Relaxed structures: Sc2Ir3Zn

Films of Sc2Ir3Zn were cut with (10-10) or (11-20) faces. Each has the bulk's composition, and bare surfaces. Indices refer to the conventional cell of the ordered crystal (P-3m1). On the cubic axes of the simpler crystal in which Sc and Zn aren't told apart, (10-10) is of the type {211} and (11-20) is of the type {110}. The in-plane lattice was held at the bulk's, and all atoms relaxed.

Sc2Ir3Zn (P-3m1), relaxed in PBEsol (our DFT code):
{"group": "P-3m1", "cell": {"a": 4.43, "c": 5.36}, "sites": [["Ir", "1a", 0, 0, 0], ["Ir", "2d", "1/3", "2/3", 0.6703], ["Sc", "2d", "1/3", "2/3", 0.1792], ["Zn", "1b", 0, 0, 0.5]]}

Sc2Ir3Zn (P-3m1), relaxed in r2SCAN+SOC (our DFT code):
{"group": "P-3m1", "cell": {"a": 4.456, "c": 5.4}, "sites": [["Ir", "1a", 0, 0, 0], ["Ir", "2d", "1/3", "2/3", 0.6698], ["Sc", "2d", "1/3", "2/3", 0.1793], ["Zn", "1b", 0, 0, 0.5]]}

Sc2Ir3Zn (P-3m1), relaxed in BLYP (SIESTA):
{"group": "P-3m1", "cell": {"a": 4.544, "c": 5.519}, "sites": [["Ir", "1a", 0, 0, 0], ["Ir", "2d", "1/3", "2/3", 0.6719], ["Sc", "2d", "1/3", "2/3", 0.1819], ["Zn", "1b", 0, 0, 0.5]]}

The (10-10) surface of Sc2Ir3Zn (P-3m1), 11.5 Å film, relaxed in r2SCAN (our DFT code):
18
Lattice="4.4577 0 0 0 5.397 0 0 0 23.2307" pbc="T T F"
Sc 0 1.133 6.456
Ir 0 3.895 6.683
Ir 2.229 0.052 7.636
Zn 2.229 2.757 7.689
Ir 0 1.811 9.013
Sc 0 4.475 9.081
Sc 2.229 0.97 10.289
Ir 2.229 3.613 10.353
Ir 0 0 11.615
Zn 0 2.698 11.615
Ir 2.229 1.784 12.877
Sc 2.229 4.427 12.941
Sc 0 0.922 14.15
Ir 0 3.586 14.218
Zn 2.229 2.64 15.542
Ir 2.229 5.345 15.595
Ir 0 1.502 16.548
Sc 0 4.264 16.775

The (10-10) surface of Sc2Ir3Zn (P-3m1), 11.5 Å film, relaxed in PBEsol (our DFT code):
18
Lattice="4.43 0 0 0 5.3604 0 0 0 23.2307" pbc="T T F"
Sc 0 1.112 6.484
Ir 0 3.849 6.721
Ir 2.215 0.034 7.667
Zn 2.215 2.72 7.704
Ir 0 1.797 9.027
Sc 0 4.449 9.101
Sc 2.215 0.963 10.299
Ir 2.215 3.589 10.361
Ir 0 0 11.615
Zn 0 2.68 11.615
Ir 2.215 1.771 12.87
Sc 2.215 4.398 12.932
Sc 0 0.912 14.13
Ir 0 3.564 14.204
Zn 2.215 2.64 15.526
Ir 2.215 5.327 15.563
Ir 0 1.512 16.509
Sc 0 4.248 16.746

The (10-10) surface of Sc2Ir3Zn (P-3m1), 11.5 Å film, relaxed in r2SCAN+SOC (our DFT code):
18
Lattice="4.4564 0 0 0 5.4001 0 0 0 23.2307" pbc="T T F"
Sc 0 1.125 6.453
Ir 0 3.879 6.685
Ir 2.228 0.021 7.64
Zn 2.228 2.736 7.683
Ir 0 1.803 9.009
Sc 0 4.47 9.088
Sc 2.228 0.966 10.289
Ir 2.228 3.608 10.356
Ir 0 0 11.615
Zn 0 2.7 11.615
Ir 2.228 1.792 12.875
Sc 2.228 4.434 12.941
Sc 0 0.93 14.143
Ir 0 3.597 14.221
Zn 2.228 2.665 15.548
Ir 2.228 5.379 15.591
Ir 0 1.521 16.546
Sc 0 4.275 16.778

The (10-10) surface of Sc2Ir3Zn (P-3m1), 11.5 Å film, relaxed in BLYP (SIESTA):
18
Lattice="4.5435 0 0 0 5.5186 0 0 0 23.2307" pbc="T T F"
Sc 0 1.281 6.396
Ir 0 4.147 6.547
Ir 2.272 0.208 7.544
Zn 2.272 2.949 7.595
Ir 0 1.902 8.965
Sc 0 4.612 9.003
Sc 2.272 1.034 10.264
Ir 2.272 3.739 10.316
Ir 0 0 11.615
Zn 0 2.759 11.615
Ir 2.272 1.779 12.915
Sc 2.272 4.485 12.967
Sc 0 0.906 14.228
Ir 0 3.617 14.266
Zn 2.272 2.569 15.636
Ir 2.272 5.311 15.687
Ir 0 1.371 16.683
Sc 0 4.237 16.834

The (11-20) surface of Sc2Ir3Zn (P-3m1), 13.3 Å film, relaxed in r2SCAN (our DFT code):
36
Lattice="5.397 0 0 0 7.7209 0 0 0 24.0751" pbc="T T F"
Sc 4.324 1.288 6.391
Zn 2.698 3.86 6.415
Sc 1.073 6.433 6.391
Ir 1.626 1.42 6.589
Ir 0 3.86 6.569
Ir 3.771 6.301 6.589
Ir 0 0 8.65
Zn 2.698 0 8.638
Sc 0.947 2.595 8.735
Ir 3.602 2.554 8.706
Sc 4.45 5.126 8.735
Ir 1.795 5.167 8.706
Ir 1.792 1.28 10.928
Sc 4.433 1.284 10.908
Zn 2.698 3.86 10.926
Sc 0.964 6.436 10.908
Ir 3.605 6.441 10.928
Ir 0 3.86 10.965
Ir 0 0 13.11
Zn 2.698 0 13.149
Ir 3.605 2.58 13.147
Ir 1.792 5.141 13.147
Sc 0.964 2.576 13.167
Sc 4.433 5.145 13.167
Sc 4.45 1.265 15.34
Sc 0.947 6.456 15.34
Ir 1.795 1.307 15.369
Ir 0 3.86 15.425
Zn 2.698 3.86 15.437
Ir 3.602 6.414 15.369
Ir 0 0 17.506
Ir 3.771 2.44 17.486
Ir 1.626 5.281 17.486
Zn 2.698 0 17.66
Sc 1.073 2.572 17.685
Sc 4.324 5.148 17.685

The (11-20) surface of Sc2Ir3Zn (P-3m1), 13.3 Å film, relaxed in PBEsol (our DFT code):
36
Lattice="5.3604 0 0 0 7.673 0 0 0 24.0751" pbc="T T F"
Sc 4.292 1.28 6.415
Zn 2.68 3.837 6.44
Sc 1.069 6.393 6.415
Ir 1.612 1.418 6.627
Ir 0 3.837 6.603
Ir 3.748 6.255 6.627
Ir 0 0 8.661
Zn 2.68 0 8.661
Ir 3.579 2.536 8.72
Ir 1.781 5.137 8.72
Sc 0.937 2.581 8.761
Sc 4.423 5.092 8.761
Ir 1.778 1.271 10.935
Sc 4.405 1.277 10.912
Zn 2.68 3.837 10.93
Sc 0.955 6.396 10.912
Ir 3.583 6.402 10.935
Ir 0 3.837 10.973
Ir 0 0 13.102
Zn 2.68 0 13.145
Ir 3.583 2.565 13.14
Ir 1.778 5.108 13.14
Sc 0.955 2.56 13.163
Sc 4.405 5.113 13.163
Sc 4.423 1.256 15.314
Sc 0.937 6.417 15.314
Ir 1.781 1.301 15.355
Ir 0 3.837 15.414
Zn 2.68 3.837 15.414
Ir 3.579 6.372 15.355
Ir 3.748 2.419 17.449
Ir 1.612 5.255 17.449
Ir 0 0 17.472
Zn 2.68 0 17.635
Sc 1.069 2.556 17.66
Sc 4.292 5.117 17.66

The (11-20) surface of Sc2Ir3Zn (P-3m1), 13.3 Å film, relaxed in r2SCAN+SOC (our DFT code):
36
Lattice="5.4001 0 0 0 7.7187 0 0 0 24.0751" pbc="T T F"
Sc 4.322 1.284 6.385
Zn 2.7 3.859 6.42
Sc 1.078 6.434 6.385
Ir 1.624 1.43 6.592
Ir 0 3.859 6.563
Ir 3.776 6.289 6.592
Ir 0 0 8.644
Zn 2.7 0 8.636
Sc 0.944 2.596 8.742
Ir 3.602 2.552 8.704
Sc 4.456 5.123 8.742
Ir 1.798 5.167 8.704
Ir 1.793 1.28 10.929
Sc 4.436 1.284 10.906
Zn 2.7 3.859 10.923
Sc 0.965 6.435 10.906
Ir 3.607 6.439 10.929
Ir 0 3.859 10.966
Ir 0 0 13.109
Ir 3.607 2.58 13.146
Ir 1.793 5.139 13.146
Zn 2.7 0 13.152
Sc 0.965 2.575 13.169
Sc 4.436 5.143 13.169
Sc 4.456 1.264 15.333
Sc 0.944 6.455 15.333
Ir 1.798 1.308 15.371
Ir 0 3.859 15.432
Zn 2.7 3.859 15.439
Ir 3.602 6.411 15.371
Ir 0 0 17.512
Ir 3.776 2.43 17.483
Ir 1.624 5.289 17.483
Zn 2.7 0 17.655
Sc 1.078 2.575 17.69
Sc 4.322 5.144 17.69

The (11-20) surface of Sc2Ir3Zn (P-3m1), 13.3 Å film, relaxed in BLYP (SIESTA):
36
Lattice="5.5186 0 0 0 7.8696 0 0 0 24.0751" pbc="T T F"
Sc 4.438 1.322 6.338
Zn 2.759 3.935 6.259
Sc 1.08 6.548 6.338
Ir 1.683 1.407 6.465
Ir 0 3.935 6.462
Ir 3.835 6.462 6.465
Ir 0 0 8.607
Zn 2.759 0 8.58
Sc 0.994 2.642 8.64
Sc 4.525 5.228 8.64
Ir 3.703 2.606 8.654
Ir 1.816 5.263 8.654
Ir 1.819 1.305 10.899
Sc 4.521 1.313 10.895
Ir 0 3.935 10.93
Zn 2.759 3.935 10.914
Sc 0.997 6.556 10.895
Ir 3.7 6.564 10.899
Ir 0 0 13.145
Zn 2.759 0 13.161
Sc 0.997 2.622 13.18
Ir 3.7 2.63 13.177
Ir 1.819 5.24 13.177
Sc 4.521 5.248 13.18
Ir 1.816 1.328 15.421
Sc 4.525 1.293 15.435
Ir 3.703 6.541 15.421
Sc 0.994 6.577 15.435
Ir 0 3.935 15.468
Zn 2.759 3.935 15.495
Ir 0 0 17.613
Ir 3.835 2.527 17.61
Ir 1.683 5.342 17.61
Sc 1.08 2.613 17.737
Sc 4.438 5.256 17.737
Zn 2.759 0 17.816
